Relaxed structures from a DFT study of atomic H adsorbed on bare tetragonal SrTiO3(001), SrO-ended

They can include metastable forms and reference structures, such as a clean host or a free molecule. Learned potentials proposed many of the starting structures, and made any amorphous part.

A slab (HO56Sr24Ti16, net moment 1 μB), relaxed in r2SCAN+rVV10 with the first 40 atoms held:
97
Lattice="11.0046 0 0 0 11.0046 0 0 0 25" pbc="T T F"
O 5.495 0.001 5
O 10.998 0.001 5
O 2.754 2.752 5
O 8.257 2.752 5
O 5.495 5.503 5
O 10.998 5.503 5
O 2.754 8.255 5
O 8.257 8.255 5
Sr 2.751 0.003 5.193
Sr 8.253 0.003 5.193
Sr 5.499 2.754 5.193
Sr 11.001 2.754 5.193
Sr 2.751 5.505 5.193
Sr 8.253 5.505 5.193
Sr 5.499 8.256 5.193
Sr 11.001 8.256 5.193
Ti 5.501 0.002 6.918
Ti 11.003 0.002 6.918
Ti 2.749 2.753 6.918
Ti 8.252 2.753 6.918
Ti 5.501 5.505 6.918
Ti 11.003 5.505 6.918
Ti 2.749 8.256 6.918
Ti 8.252 8.256 6.918
O 4.061 1.313 6.957
O 9.564 1.313 6.957
O 1.31 1.441 6.95
O 6.812 1.441 6.95
O 4.188 4.064 6.958
O 9.69 4.064 6.958
O 1.437 4.192 6.951
O 6.939 4.192 6.951
O 4.061 6.816 6.957
O 9.564 6.816 6.957
O 1.31 6.943 6.95
O 6.812 6.943 6.95
O 4.188 9.567 6.958
O 9.69 9.567 6.958
O 1.437 9.694 6.951
O 6.939 9.694 6.951
O 0.004 0 8.943
Sr 2.831 -0.001 8.912
O 5.504 0.002 8.918
Sr 8.171 0.005 8.914
O 2.709 2.715 8.935
O 8.284 2.716 8.934
Sr 0.001 2.834 8.913
Sr 5.5 2.759 8.926
O 0.003 5.503 8.918
Sr 2.755 5.505 8.927
O 5.504 5.504 8.912
Sr 8.246 5.505 8.927
Sr 5.502 8.25 8.927
Sr 11 8.175 8.913
O 2.707 8.29 8.935
O 8.282 8.29 8.934
Ti -0.001 0.002 10.729
Ti 5.501 0.002 10.932
O 4.134 1.386 10.885
O 6.895 1.358 10.888
Ti 2.752 2.756 10.936
Ti 8.248 2.757 10.935
O 1.354 4.109 10.889
O 4.105 4.139 10.863
O 6.865 4.109 10.867
O 9.618 4.136 10.884
Ti 5.5 5.504 10.905
Ti 11.003 5.504 10.932
O 1.383 6.87 10.89
O 4.135 6.899 10.864
O 6.894 6.868 10.868
O 9.646 6.898 10.882
Ti 2.753 8.252 10.937
Ti 8.248 8.252 10.937
O 4.105 9.65 10.883
O 6.867 9.621 10.889
O 1.353 1.33 11.015
O 9.673 1.356 11.008
O 1.327 9.651 11.017
O 9.648 9.677 11.009
Sr 2.8 0 12.647
Sr 8.206 0.005 12.648
Sr 5.499 2.771 12.636
Sr 11.002 2.8 12.648
Sr 2.769 5.504 12.636
Sr 8.235 5.503 12.636
Sr 5.499 8.238 12.636
Sr 10.998 8.207 12.648
O 5.497 5.503 12.827
O 5.497 0.001 12.853
O 2.78 2.782 12.854
O 8.225 2.779 12.853
O 10.997 5.504 12.853
O 2.783 8.227 12.854
O 8.228 8.224 12.852
O 10.99 0.005 13.391
H 10.999 0.008 14.354
